Relaxed structures from a DFT study of gaseous GeMeCl2; name: dichloro(methyl)germanium

They can include metastable forms and fragments. An ion may have rearranged or come apart. Learned potentials proposed many of the starting structures.

The neutral form of GeMeCl2 (1 C, 2 Cl, 1 Ge and 3 H atoms, doublet), relaxed in ωB97X-D3(BJ):
7
pbc="F F F"
Ge 0.311 -0.519 -0.95
C -0.736 0.194 0.54
H -1.217 -0.625 1.074
H -1.484 0.891 0.162
H -0.042 0.715 1.202
Cl 1.321 1.133 -1.901
Cl 1.848 -1.789 -0.127

The cation of GeMeCl2 (1 C, 2 Cl, 1 Ge and 3 H atoms, charge +1, singlet), relaxed in ωB97X-D3(BJ):
7
pbc="F F F"
Ge 0.621 -0.273 -0.618
C -0.683 0.295 0.649
H -1.234 -0.583 0.993
H -1.339 1.029 0.181
H -0.147 0.741 1.492
Cl 1.027 0.754 -2.347
Cl 1.755 -1.962 -0.351

The anion of GeMeCl2 (1 C, 2 Cl, 1 Ge and 3 H atoms, charge -1, singlet), relaxed in ωB97X-D3(BJ):
7
pbc="F F F"
Ge 0.157 -0.506 -1.228
C -0.696 0.075 0.498
H -1.146 -0.794 0.992
H -1.481 0.81 0.286
H 0.047 0.522 1.161
Cl 1.234 1.529 -1.545
Cl 1.885 -1.636 -0.163
